Relaxed point defects in Cd2Te2O7 (P-1)

Each is one defect in a periodic cell, named by the atoms that it adds and removes. Nearby atoms may have rearranged, and its site needn't be the most stable one. Unless it was free, the lattice is the bulk crystal's, which may come from another functional.

One interstitial Cd atom (Cd17O56Te16, charge -2), relaxed in r2SCAN:
89
Lattice="-5.5952 8.1458 -0.0022 -1.9343 -0.0917 -9.8323 -9.2963 -8.1498 0.0061" pbc="T T T"
Cd -13.31 -0.094 -9.816
O -11.727 1.322 -9.295
O -7.258 1.245 -9.162
O -14.973 1.327 -9.155
O -3.78 1.201 -9.113
O -7.751 3.776 -8.843
Cd -5.706 5.05 -8.752
O -12.912 -4.433 -8.66
Cd -7.708 -3.605 -8.691
Cd -11.312 -2.928 -8.718
O -11.1 3.739 -8.699
Cd -7.579 -0.81 -8.556
Cd -9.401 5.23 -8.588
O -9.564 -1.582 -8.207
O -7.52 6.643 -8.153
O -9.742 -4.405 -8.062
O -13.142 -1.593 -8.131
O -5.384 -1.336 -8.042
O -9.549 1.438 -7.954
Te -11.288 2.127 -7.631
Te -7.588 2.321 -7.616
O -5.657 2.716 -7.551
Te -3.81 2.2 -7.516
Te -9.473 -6.135 -7.383
O -13.157 2.62 -7.377
O -11.309 -6.654 -7.285
O -7.585 -2.418 -6.714
O -14.56 0.263 -6.735
O -11.704 0.435 -6.652
O -7.017 0.273 -6.515
O -5.937 5.47 -6.489
Te -12.996 -0.987 -6.377
O -4.245 0.568 -6.389
O -11.272 -2.209 -6.321
O -8.987 5.554 -6.288
Te -9.371 -1.572 -6.167
Te -5.538 -0.859 -6.242
Te -7.406 6.643 -6.239
O -10.964 3.022 -6.012
O -3.657 3.147 -5.921
O -9.524 -5.568 -5.594
Cd -7.439 -4.236 -5.175
O -9.294 -2.956 -4.878
Cd -5.58 3.929 -4.871
Cd -11.251 -4.046 -4.846
O -7.538 2.855 -4.809
Cd -9.434 4.129 -4.631
O -7.247 5.504 -4.225
O -13.173 -3.212 -3.88
O -5.978 -3.091 -3.758
Te -7.569 1.398 -3.601
Te -9.406 -6.767 -3.523
O -7.906 -5.608 -3.466
Te -11.116 0.843 -3.467
O -5.559 2.004 -3.487
Te -3.854 0.898 -3.43
O -10.908 -5.629 -3.316
O -9.751 -0.425 -3.281
O -9.46 2.197 -3.339
O -12.54 -0.622 -3.241
O -5.106 -0.57 -3.196
O -2.312 -0.405 -2.895
O -9.287 5.3 -2.538
Te -7.37 5.957 -2.4
O -5.524 6.52 -2.423
O -11.123 -2.828 -2.29
Te -12.981 -2.261 -2.28
Te -9.205 -2.315 -2.201
Te -5.509 -2.234 -2.155
O -7.156 4.212 -1.799
O -7.186 -1.492 -1.674
O -11.355 1.423 -1.712
O -7.508 1.643 -1.664
O -3.707 1.576 -1.691
O -9.353 -6.759 -1.604
Cd -7.5 -5.353 -1.185
Cd -9.31 3.094 -1.179
O -3.9 4.338 -1.161
Cd -11.105 -5.065 -1.083
O -5.745 -3.852 -1.082
Cd -5.562 2.838 -1.138
O -9.071 -3.828 -0.972
O -9.59 -1.276 -0.663
O -4.798 -1.473 -0.583
O -12.963 -1.33 -0.614
O -7.386 6.588 -0.598
Cd -3.27 0.036 -0.225
Cd -7.988 0.155 -0.103
Cd -14.838 -0.058 0.001

One interstitial Cd atom (Cd17O56Te16, charge -4), loosely relaxed in r2SCAN:
89
Lattice="-5.5952 8.1458 -0.0022 -1.9343 -0.0917 -9.8323 -9.2963 -8.1498 0.0061" pbc="T T T"
Cd -16.782 -0.091 -9.787
O -3.595 1.31 -9.52
O -11.766 1.355 -9.38
O -14.929 1.33 -9.195
O -7.032 1.349 -8.982
O -7.934 3.766 -8.92
O -13.049 -4.406 -8.651
Cd -7.753 -3.521 -8.738
Cd -11.366 -2.948 -8.73
O -11.149 3.762 -8.732
Cd -5.739 5.092 -8.734
Cd -9.465 5.274 -8.561
O -9.496 -1.55 -8.302
Cd -7.483 -0.658 -8.327
O -9.771 -4.393 -8.171
O -13.182 -1.558 -8.171
O -9.59 1.441 -8.057
O -7.449 6.623 -8.125
O -5.291 -1.262 -7.9
Te -11.323 2.121 -7.693
Te -3.935 2.17 -7.567
Te -7.636 2.487 -7.563
Te -9.514 -6.101 -7.45
O -11.318 -6.672 -7.396
O -13.187 2.644 -7.419
O -5.914 3.249 -7.298
O -7.703 -2.498 -6.739
O -14.579 0.305 -6.733
O -11.752 0.44 -6.746
O -11.244 -2.31 -6.446
Te -13.12 -0.967 -6.408
O -8.779 5.344 -6.34
O -5.72 5.793 -6.333
Te -9.44 -1.612 -6.223
O -6.824 0.194 -6.2
Te -7.415 6.699 -6.195
O -10.96 3.023 -6.074
Te -5.516 -1.148 -6.006
O -3.627 3.138 -5.933
O -9.563 -5.514 -5.671
O -4.053 -0.051 -5.691
Cd -7.458 -4.216 -5.229
Cd -5.568 3.926 -4.973
Cd -11.268 -4.077 -4.875
O -9.325 -2.907 -4.822
O -7.563 2.857 -4.803
Cd -9.455 4.115 -4.599
O -7.313 5.494 -4.229
O -13.173 -3.243 -3.875
O -5.966 -3.116 -3.688
Te -9.334 -6.792 -3.597
O -7.81 -5.645 -3.605
Te -7.55 1.384 -3.613
Te -11.109 0.823 -3.509
Te -3.864 0.894 -3.474
O -5.595 1.991 -3.546
O -10.765 -5.595 -3.283
O -12.521 -0.654 -3.286
O -9.75 -0.44 -3.256
O -9.468 2.197 -3.322
O -5.135 -0.569 -3.159
O -2.326 -0.407 -2.893
O -3.696 -2.826 -2.454
O -5.538 6.517 -2.503
Te -7.371 5.955 -2.402
O -11.148 -2.838 -2.251
Te -13.011 -2.271 -2.292
Te -9.227 -2.335 -2.206
Te -5.507 -2.21 -2.095
O -7.146 4.193 -1.86
O -11.382 1.404 -1.767
O -9.072 -6.907 -1.749
O -7.208 -1.509 -1.678
O -3.819 1.525 -1.691
O -7.485 1.612 -1.654
Cd -7.483 -5.349 -1.248
Cd -9.281 3.088 -1.184
O -3.954 4.347 -1.162
Cd -11.147 -5.073 -1.111
O -5.743 -3.854 -1.077
Cd -5.581 2.805 -1.119
O -9.084 -3.864 -0.992
O -9.605 -1.308 -0.657
O -13.003 -1.32 -0.641
O -7.375 6.558 -0.6
O -4.864 -1.432 -0.478
Cd -3.224 0.053 -0.183
Cd -7.979 0.118 -0.1
Cd -11.38 -0.011 -0.049

One interstitial Te atom (Cd16O56Te17, charge +2), loosely relaxed in r2SCAN:
89
Lattice="-5.5952 8.1458 -0.0022 -1.9343 -0.0917 -9.8323 -9.2963 -8.1498 0.0061" pbc="T T T"
Cd -13.14 -0.053 -9.757
Cd -7.529 7.919 -9.708
O -7.573 -1.529 -9.6
O -14.952 1.11 -9.151
O -3.88 1.142 -9.162
O -11.278 1.152 -9.218
O -7.397 0.975 -8.869
O -7.92 3.573 -8.874
O -12.775 -4.434 -8.769
Cd -7.534 -3.666 -8.846
O -11 3.673 -8.708
Cd -5.61 5.071 -8.714
O -9.655 -4.485 -8.611
Cd -11.198 -2.889 -8.566
Cd -9.429 5.227 -8.616
O -13.039 -1.541 -8.067
O -9.642 -1.16 -7.968
O -7.606 6.469 -8.039
O -5.475 -1.283 -7.933
Te -7.69 -0.736 -7.893
O -5.665 2.834 -7.835
O -13.117 2.494 -7.701
Te -11.196 2.092 -7.575
Te -3.803 2.229 -7.623
Te -9.43 -6.048 -7.533
O -11.278 -6.569 -7.398
Te -7.536 2.417 -7.439
O -9.34 1.667 -7.276
O -8.111 -2.752 -6.551
O -14.583 0.37 -6.613
O -11.708 0.469 -6.535
O -5.697 5.821 -6.455
O -4.102 0.614 -6.399
Te -13.134 -0.889 -6.337
O -11.102 -2.565 -6.176
O -6.97 1.144 -6.165
O -7.698 3.759 -6.158
Te -7.323 6.807 -6.159
O -3.7 -2.093 -6.031
Te -5.215 -0.866 -6.018
O -11.181 3.093 -5.993
O -3.74 3.221 -6.05
O -9.496 -5.28 -5.836
Te -9.505 -1.692 -5.777
Cd -7.515 -4.381 -5.054
Cd -5.649 3.983 -5.039
Cd -9.492 4.034 -4.829
Cd -11.36 -4.244 -4.745
O -7.116 5.615 -4.305
O -9.235 -2.916 -4.153
O -5.903 -3.169 -3.991
O -4.836 -0.393 -3.902
O -13.299 -3.203 -3.809
Te -3.648 1.031 -3.554
O -8.867 2.303 -3.566
O -5.82 2.258 -3.645
O -7.676 -5.995 -3.464
Te -7.37 1.155 -3.549
Te -9.32 -7.01 -3.35
Te -11.277 0.762 -3.411
O -10.743 -5.738 -3.272
O -12.659 -0.564 -3.164
O -9.838 -0.541 -3.143
O -2.242 -0.291 -3.043
O -9.236 5.297 -2.798
O -11.204 -2.836 -2.404
Te -5.542 -2.347 -2.363
Te -7.456 5.953 -2.444
Te -9.38 -2.275 -2.278
Te -13.068 -2.316 -2.19
O -7.585 -1.674 -2.239
O -5.609 6.536 -2.18
O -7.177 4.233 -1.788
O -11.136 1.449 -1.692
O -3.937 1.402 -1.737
O -7.323 1.376 -1.638
O -9.252 -6.847 -1.491
O -9.046 -3.936 -1.515
O -5.606 -3.948 -1.279
Cd -9.12 2.973 -1.256
Cd -7.426 -5.382 -1.091
Cd -11.054 -5.114 -1.078
Cd -5.598 2.844 -1.147
O -3.874 4.276 -1.09
O -2.156 -1.552 -0.673
O -9.646 -1.475 -0.577
O -12.883 -1.345 -0.575
Cd -7.819 -0.212 -0.277
Cd -3.583 -0.02 -0.136

One interstitial Te atom (Cd16O56Te17, charge +4), loosely relaxed in r2SCAN:
89
Lattice="-5.5952 8.1458 -0.0022 -1.9343 -0.0917 -9.8323 -9.2963 -8.1498 0.0061" pbc="T T T"
Cd -11.226 -8.215 -9.79
Cd -9.416 -0.126 -9.771
O -7.354 1.159 -9.371
O -11.398 1.261 -9.39
O -3.923 1.193 -9.179
O -14.765 1.153 -9.079
O -12.847 -4.417 -8.688
Cd -7.521 -3.12 -8.686
Cd -11.17 -2.962 -8.733
O -7.792 3.71 -8.671
Cd -5.663 5.059 -8.685
Cd -9.38 5.252 -8.703
O -11.076 3.772 -8.612
O -9.524 -4.471 -8.456
O -9.317 -1.594 -8.2
O -5.639 -1.512 -8.163
O -7.485 6.621 -8.229
O -13.087 -1.621 -8.11
Te -7.441 2.122 -7.793
O -9.365 1.497 -7.656
Te -11.269 2.124 -7.744
Te -3.749 2.191 -7.588
O -11.218 -6.632 -7.473
O -5.665 2.725 -7.536
Te -9.358 -6.053 -7.448
O -13.032 2.61 -7.268
O -11.57 0.392 -6.753
O -7.07 0.476 -6.724
O -14.475 0.333 -6.554
O -4.22 0.506 -6.574
Te -5.582 -0.824 -6.457
O -7.755 -2.67 -6.42
O -10.955 -2.491 -6.351
Te -13.01 -0.925 -6.408
O -5.951 5.595 -6.424
O -9.131 5.888 -6.365
Te -7.413 6.813 -6.366
Te -9.294 -1.568 -6.312
O -7.884 2.864 -5.997
O -10.732 2.841 -5.94
O -3.644 3.066 -5.94
O -9.526 -5.38 -5.7
Te -9.275 1.705 -5.281
Cd -5.603 3.963 -4.959
Cd -7.594 -4.245 -4.894
Cd -11.247 -4.046 -4.797
Cd -9.459 4.701 -4.599
O -9.282 -2.913 -4.026
O -7.326 5.274 -4.049
O -13.184 -3.294 -3.759
O -5.916 -3.109 -3.828
O -9.213 2.657 -3.661
O -7.686 -6.021 -3.557
O -5.7 2.149 -3.616
Te -9.337 -7.019 -3.468
Te -3.423 1.054 -3.505
O -10.976 -5.874 -3.404
Te -11.431 0.704 -3.352
Te -6.897 0.711 -3.337
O -12.759 -0.635 -3.22
O -9.888 -0.487 -3.126
O -5.304 -0.414 -3.098
O -2.227 -0.416 -3.138
O -3.797 -2.538 -2.41
O -7.494 -1.52 -2.393
Te -9.363 -2.211 -2.272
Te -7.459 5.92 -2.287
O -5.61 6.428 -2.3
Te -13.078 -2.351 -2.151
Te -5.686 -2.291 -2.16
O -11.194 -2.788 -2.124
O -3.646 1.585 -1.756
O -7.357 1.331 -1.654
O -11.282 1.455 -1.675
O -9.295 -6.72 -1.615
O -8.981 -3.819 -1.375
O -7.383 4.246 -1.42
Cd -9.306 2.968 -1.275
Cd -5.621 2.882 -1.207
O -5.728 -3.881 -1.122
Cd -11.095 -5.104 -1.05
O -3.955 4.295 -1.015
Cd -7.45 -5.345 -0.947
O -12.959 -1.278 -0.612
O -9.394 -1.314 -0.601
O -5.535 -1.319 -0.574
O -1.973 -1.342 -0.626
Cd -3.685 -0.021 -0.138
Cd -11.176 -0.087 -0.005

One interstitial Te atom (Cd16O56Te17, charge +6), loosely relaxed in r2SCAN:
89
Lattice="-5.5952 8.1458 -0.0022 -1.9343 -0.0917 -9.8323 -9.2963 -8.1498 0.0061" pbc="T T T"
Cd -13.104 -0.03 -9.704
O -11.25 1.228 -9.347
O -14.917 1.283 -9.289
O -7.21 1.34 -9.205
O -12.764 -4.989 -8.964
Cd -9.339 5.252 -8.888
O -11.044 3.764 -8.772
Cd -5.766 5.028 -8.82
Cd -11.279 -3.102 -8.719
Cd -7.541 -3.082 -8.599
O -7.435 6.672 -8.365
O -9.527 -4.357 -8.292
O -9.457 -1.461 -8.281
O -7.726 3.789 -8.324
O -13.148 -1.845 -8.174
O -5.646 -1.678 -8.204
O -4.267 0.462 -7.872
Te -11.112 2.185 -7.735
Te -9.36 -6.071 -7.558
O -9.267 1.443 -7.558
Te -7.392 2.136 -7.497
O -13.027 2.441 -7.504
O -11.234 -6.699 -7.444
Te -3.681 2.264 -7.359
O -5.537 2.789 -7.349
O -14.528 0.232 -6.865
O -11.485 0.302 -6.853
O -6.882 0.406 -6.706
Te -9.877 -0.801 -6.603
Te -5.272 -0.735 -6.643
O -5.827 5.767 -6.473
Te -7.404 6.967 -6.51
Te -13.315 -1.249 -6.417
O -9.048 5.954 -6.427
O -11.1 -2.207 -6.269
O -12.716 -4.514 -6.178
O -7.551 -2.871 -6.212
O -10.878 2.969 -6.046
O -9.489 -5.518 -5.737
O -7.556 2.761 -5.691
O -3.922 0.868 -5.406
Cd -7.329 -4.898 -5.244
Cd -5.576 3.998 -5.03
Cd -9.222 4.189 -4.977
Cd -11.054 -3.938 -4.818
Te -7.452 -1.856 -4.662
O -7.292 5.241 -4.082
O -13.189 -3.135 -3.945
O -6.002 -2.952 -3.912
O -8.891 -2.942 -3.889
O -11.36 -5.947 -3.684
Te -9.584 -6.969 -3.602
Te -7.421 1.458 -3.599
O -5.492 2.215 -3.614
O -7.948 -5.951 -3.463
Te -3.812 0.911 -3.502
O -12.554 -0.584 -3.379
O -2.395 -0.414 -3.396
Te -11.173 0.727 -3.417
O -8.952 2.567 -3.422
O -9.692 -0.515 -3.17
O -5.198 -0.469 -3.222
O -11.111 -2.816 -2.486
O -3.748 -2.721 -2.425
Te -7.446 6.005 -2.383
O -5.571 6.626 -2.407
Te -13.03 -2.228 -2.336
O -7.438 -1.552 -2.263
Te -9.338 -2.186 -2.109
Te -5.538 -2.177 -2.121
O -9.692 -6.686 -1.728
O -11.205 1.455 -1.726
O -3.721 1.505 -1.733
O -7.305 1.564 -1.715
Cd -11.253 -5.06 -1.35
O -7.179 4.467 -1.318
Cd -7.487 -5.33 -1.244
O -9.079 -3.796 -1.203
O -5.799 -3.795 -1.2
Cd -9.253 3.072 -1.197
O -3.907 4.384 -1.184
Cd -5.567 2.906 -1.1
O -12.798 -1.238 -0.758
O -1.975 -1.131 -0.774
O -9.473 -1.258 -0.521
O -5.459 -1.251 -0.514
Cd -14.739 -0.061 -0.261
Cd -7.373 0.084 -0.111
Cd -3.691 0.035 -0.034

One interstitial Te atom (Cd16O56Te17, charge -2), loosely relaxed in r2SCAN:
89
Lattice="-5.5952 8.1458 -0.0022 -1.9343 -0.0917 -9.8323 -9.2963 -8.1498 0.0061" pbc="T T T"
Te -7.447 -4.188 -9.421
O -14.941 1.07 -9.165
O -7.491 1.073 -9.182
O -3.889 1.102 -9.228
O -11.278 1.149 -9.135
O -9.381 -4.457 -9.018
O -12.694 -4.529 -8.76
Cd -11.092 -2.962 -8.697
Cd -5.614 5.003 -8.712
Cd -9.334 5.209 -8.698
Cd -7.53 -1.69 -8.463
O -10.801 3.624 -8.376
O -7.803 3.595 -8.397
O -12.932 -1.594 -8.171
O -5.412 -1.38 -8.117
O -7.45 6.367 -8.131
O -9.606 -1.316 -7.994
O -13.025 2.619 -7.676
O -5.621 2.611 -7.738
Te -3.766 2.104 -7.629
Te -9.467 -6.138 -7.517
Te -7.501 1.979 -7.508
O -11.352 -6.868 -7.435
Te -11.153 2.035 -7.43
O -9.348 1.438 -7.229
O -7.06 0.254 -6.735
O -14.472 0.316 -6.615
O -11.717 0.416 -6.538
O -5.485 5.837 -6.513
O -7.955 -2.619 -6.371
Te -13.14 -1.065 -6.398
O -4.3 0.589 -6.398
O -10.945 -2.702 -6.329
O -3.759 -2.081 -6.294
Te -5.418 -0.931 -6.275
Te -7.394 6.66 -6.211
O -3.602 3.127 -6.067
Te -9.472 -1.544 -6.041
O -7.489 2.672 -5.757
O -11.145 2.925 -5.77
Cd -5.524 3.945 -5.151
O -9.385 -5.456 -4.968
Cd -9.392 4.093 -5.031
O -7.411 5.194 -5.017
Cd -7.448 -4.238 -4.873
Cd -11.277 -4.131 -4.672
O -9.358 -2.825 -4.167
O -5.674 -3.102 -4.004
O -13.197 -3.272 -3.779
Te -9.433 -6.869 -3.658
Te -7.486 1.461 -3.636
Te -11.357 0.789 -3.465
Te -3.658 0.979 -3.506
O -13.087 1.964 -3.494
O -5.145 -0.495 -3.432
O -8.982 2.611 -3.43
O -6.013 2.618 -3.448
O -11.241 -5.94 -3.335
O -2.419 -0.392 -3.281
O -12.628 -0.64 -3.242
O -9.833 -0.465 -3.058
O -7.52 -1.522 -2.739
Te -9.312 -2.193 -2.369
Te -5.681 -2.074 -2.428
O -11.175 -2.746 -2.178
Te -13.041 -2.307 -2.173
Te -7.532 5.744 -2.211
O -5.543 6.392 -2.197
O -3.958 -2.76 -1.882
O -9.415 -6.712 -1.708
O -9.082 -3.92 -1.692
O -7.47 1.384 -1.719
O -11.194 1.461 -1.711
O -3.874 1.533 -1.724
O -6.387 -3.525 -1.404
Cd -7.593 -5.521 -1.244
Cd -9.154 2.797 -1.16
Cd -11.142 -5.155 -1.126
Cd -5.645 2.804 -1.035
O -7.337 4.246 -1.004
O -3.91 4.292 -1.025
O -5.655 -0.986 -0.859
O -9.294 -1.427 -0.626
O -12.851 -1.289 -0.575
O -1.949 -1.319 -0.65
Cd -3.668 0.018 -0.183
Cd -7.596 0.016 -0.057
Cd -11.1 -0.015 -0.001
Cd -5.592 8.009 -0.042

One interstitial Te atom (Cd16O56Te17, charge -4), loosely relaxed in r2SCAN:
89
Lattice="-5.5952 8.1458 -0.0022 -1.9343 -0.0917 -9.8323 -9.2963 -8.1498 0.0061" pbc="T T T"
Cd -9.429 -0.151 -9.77
Cd -5.8 -0.061 -9.797
O -14.681 -1.48 -9.694
O -11.131 1.248 -9.515
O -4.11 1.301 -9.406
O -7.508 1.192 -9.17
O -9.74 -4.263 -8.957
O -14.4 1.511 -8.983
O -12.898 -4.419 -8.757
O -11.086 3.722 -8.758
Cd -7.513 -2.935 -8.735
Cd -5.691 4.736 -8.666
Cd -9.501 5.194 -8.674
Te -15.735 -0.236 -8.602
O -7.856 3.717 -8.578
Cd -11.312 -2.81 -8.511
O -9.303 -1.483 -8.088
O -5.642 -1.529 -8.087
O -7.905 6.582 -7.993
O -12.775 -1.268 -7.857
Te -3.855 2.121 -7.688
O -11.376 -6.586 -7.644
Te -11.338 2.201 -7.587
O -5.735 2.646 -7.649
Te -9.366 -5.454 -7.544
Te -7.638 2.142 -7.544
O -7.649 -4.696 -7.357
O -9.446 1.583 -7.424
O -4.353 0.499 -6.723
O -7.138 0.442 -6.636
O -6.097 5.449 -6.528
O -10.467 -2.888 -6.328
O -7.461 -2.192 -6.342
Te -5.788 -0.902 -6.339
Te -9.305 -1.383 -6.147
O -13.881 0.668 -6.066
O -3.675 3.109 -6.084
O -9.249 5.637 -6.101
Te -12.957 -0.96 -6.011
O -11.046 3.232 -5.983
Te -7.588 6.503 -6.023
O -11.236 -0.19 -5.926
O -7.668 2.904 -5.843
Cd -5.62 3.806 -5.128
Cd -7.411 -4.127 -5.043
O -9.421 -5.152 -4.791
Cd -11.382 -4.092 -4.709
Cd -9.459 3.953 -4.702
O -8.97 -2.577 -4.214
O -7.319 5.256 -4.185
Te -9.24 -6.737 -3.837
O -13.348 -3.339 -3.8
O -5.851 -3.197 -3.831
O -12.97 2.112 -3.656
O -12.547 -0.455 -3.601
Te -11.279 0.936 -3.552
O -5.878 2.265 -3.604
O -11.387 -6.074 -3.473
Te -3.667 0.862 -3.5
Te -7.428 1.178 -3.465
O -8.833 2.432 -3.273
O -5.172 -0.634 -3.203
O -2.341 -0.519 -3.151
O -9.752 -0.4 -2.969
O -11.095 -2.92 -2.596
O -3.754 -2.86 -2.477
Te -9.27 -2.176 -2.407
Te -7.54 5.851 -2.364
Te -5.618 -2.245 -2.257
O -5.765 6.495 -2.251
Te -13.004 -2.346 -2.244
O -7.434 -1.57 -2.21
O -9.298 -6.417 -1.909
O -8.936 -3.895 -1.799
O -11.359 1.378 -1.713
O -3.879 1.399 -1.741
O -7.182 1.243 -1.634
O -7.226 4.235 -1.477
Cd -11.065 -5.024 -1.259
Cd -7.386 -5.299 -1.167
O -5.711 -3.821 -1.156
Cd -5.582 2.798 -1.129
Cd -9.297 2.988 -1.133
O -3.835 4.221 -1.093
O -2.284 -1.469 -0.663
Cd -0.691 0.073 -0.732
O -9.509 -1.584 -0.613
O -5.455 -1.338 -0.592
Cd -10.893 0.014 -0.001

One interstitial Te atom (Cd16O56Te17, charge +3, atomic moments summing to 0.9 μB), loosely relaxed in r2SCAN:
89
Lattice="-5.5952 8.1458 -0.0022 -1.9343 -0.0917 -9.8323 -9.2963 -8.1498 0.0061" pbc="T T T"
Cd -11.215 -8.213 -9.821
Cd -13.102 -0.175 -9.813
Cd -9.416 -0.1 -9.749
O -11.383 1.272 -9.469
O -7.298 1.165 -9.369
O -3.909 1.18 -9.18
O -14.769 1.148 -9.074
O -11.153 3.823 -8.768
O -12.844 -4.441 -8.692
Cd -7.571 -3.107 -8.691
Cd -11.201 -2.953 -8.716
O -7.763 3.705 -8.656
Cd -5.669 5.055 -8.698
Cd -9.382 5.226 -8.722
O -9.593 -4.489 -8.448
O -7.499 6.628 -8.26
O -9.35 -1.581 -8.194
O -5.628 -1.527 -8.157
O -13.117 -1.647 -8.111
Te -7.417 2.104 -7.773
Te -11.297 2.18 -7.814
O -9.264 1.502 -7.632
Te -3.741 2.172 -7.583
O -11.221 -6.663 -7.459
O -5.64 2.711 -7.522
Te -9.371 -6.068 -7.433
O -13.093 2.665 -7.292
O -7.018 0.447 -6.7
O -14.494 0.312 -6.551
O -11.632 0.282 -6.648
O -4.198 0.483 -6.57
O -6.02 5.537 -6.454
O -7.778 -2.646 -6.426
Te -13.036 -0.983 -6.377
Te -5.566 -0.851 -6.445
O -9.128 5.864 -6.38
Te -7.43 6.8 -6.394
O -10.948 -2.53 -6.341
Te -9.324 -1.549 -6.301
O -7.815 2.855 -5.959
O -3.631 3.056 -5.939
O -10.649 3.008 -5.797
O -9.545 -5.413 -5.667
Te -9.287 1.769 -5.278
Cd -5.622 3.943 -4.979
Cd -7.562 -4.24 -4.929
Cd -11.249 -4.047 -4.775
Cd -9.447 4.695 -4.575
O -9.26 -2.909 -4.029
O -7.326 5.271 -4.039
O -13.209 -3.307 -3.765
O -5.913 -3.065 -3.835
O -7.686 -6.003 -3.584
O -5.681 2.154 -3.614
O -9.085 2.617 -3.593
Te -9.34 -6.983 -3.513
Te -3.446 1.048 -3.503
O -10.99 -5.864 -3.395
Te -11.423 0.709 -3.359
O -12.747 -0.644 -3.269
Te -6.907 0.739 -3.334
O -2.251 -0.426 -3.153
O -9.886 -0.485 -3.115
O -5.301 -0.398 -3.091
O -3.797 -2.56 -2.37
O -7.501 -1.509 -2.376
Te -9.363 -2.212 -2.274
Te -7.451 5.929 -2.287
O -5.605 6.449 -2.309
O -11.198 -2.791 -2.173
Te -13.077 -2.341 -2.174
Te -5.695 -2.273 -2.159
O -11.325 1.44 -1.673
O -3.641 1.579 -1.75
O -9.29 -6.718 -1.646
O -7.303 1.336 -1.632
O -9.002 -3.83 -1.388
O -7.343 4.267 -1.407
Cd -9.309 3.012 -1.291
Cd -5.6 2.883 -1.179
Cd -11.092 -5.113 -1.052
O -5.781 -3.869 -1.142
O -3.943 4.309 -1.026
Cd -7.471 -5.35 -0.938
O -12.943 -1.264 -0.642
O -9.404 -1.331 -0.597
O -5.542 -1.312 -0.566
O -1.961 -1.328 -0.632
Cd -3.676 -0.036 -0.125

One interstitial Te atom (Cd16O56Te17, charge -1, atomic moments summing to 0.8 μB), loosely relaxed in r2SCAN:
89
Lattice="-5.5952 8.1458 -0.0022 -1.9343 -0.0917 -9.8323 -9.2963 -8.1498 0.0061" pbc="T T T"
Te -7.549 -4.015 -9.233
O -7.473 1.05 -9.173
O -15 1.121 -9.167
O -3.874 1.059 -9.189
O -11.315 1.164 -9.2
O -9.422 -4.354 -8.996
O -12.697 -4.567 -8.755
Cd -11.177 -2.943 -8.686
Cd -5.634 4.988 -8.71
Cd -9.328 5.199 -8.715
O -10.857 3.615 -8.556
Cd -7.591 -1.321 -8.383
O -7.805 3.594 -8.394
O -12.961 -1.565 -8.162
O -5.439 -1.44 -8.102
O -7.449 6.354 -8.115
O -9.708 -1.302 -8.007
O -13.053 2.636 -7.746
O -5.628 2.607 -7.727
Te -3.782 2.081 -7.608
Te -9.537 -6.162 -7.471
Te -11.166 2.047 -7.503
Te -7.504 1.984 -7.504
O -11.367 -6.909 -7.353
O -9.367 1.456 -7.293
O -7.074 0.258 -6.72
O -14.515 0.32 -6.637
O -11.758 0.478 -6.565
O -8.03 -2.664 -6.459
O -5.47 5.846 -6.493
Te -13.149 -1.042 -6.388
O -4.322 0.569 -6.378
O -11.023 -2.684 -6.301
O -3.765 -2.097 -6.279
Te -5.397 -0.977 -6.255
Te -7.382 6.648 -6.201
O -3.607 3.106 -6.054
Te -9.519 -1.564 -6.048
O -11.148 3.026 -5.899
O -7.514 2.653 -5.748
Cd -5.517 3.94 -5.142
O -9.375 -5.48 -4.989
Cd -9.38 4.066 -5.023
O -7.408 5.167 -5.035
Cd -7.455 -4.236 -4.892
Cd -11.279 -4.149 -4.661
O -9.331 -2.82 -4.189
O -5.678 -3.159 -3.975
O -13.19 -3.243 -3.797
Te -9.403 -6.877 -3.645
Te -7.479 1.45 -3.632
Te -3.626 0.953 -3.504
O -13.065 1.983 -3.482
O -5.994 2.593 -3.461
O -5.111 -0.548 -3.404
Te -11.316 0.826 -3.434
O -8.981 2.594 -3.418
O -11.225 -5.957 -3.345
O -2.377 -0.408 -3.28
O -12.574 -0.61 -3.203
O -9.792 -0.456 -3.069
O -7.487 -1.576 -2.653
Te -9.311 -2.201 -2.38
Te -5.631 -2.124 -2.411
O -11.164 -2.774 -2.21
Te -13.022 -2.303 -2.18
Te -7.465 5.739 -2.235
O -5.511 6.437 -2.232
O -3.9 -2.799 -1.894
O -9.405 -6.703 -1.701
O -9.049 -3.919 -1.711
O -7.447 1.4 -1.714
O -11.145 1.514 -1.68
O -3.838 1.508 -1.718
O -6.253 -3.633 -1.346
Cd -7.582 -5.511 -1.221
Cd -11.13 -5.162 -1.129
Cd -5.61 2.771 -1.052
Cd -9.123 2.877 -1.144
O -7.254 4.25 -1.025
O -3.9 4.291 -1.04
O -5.626 -1.063 -0.82
O -1.907 -1.336 -0.659
O -9.358 -1.441 -0.638
O -12.847 -1.307 -0.563
Cd -7.673 -0.032 -0.153
Cd -3.617 -0.024 -0.207
Cd -11.147 0.004 0.004
Cd -5.582 7.999 -0.045
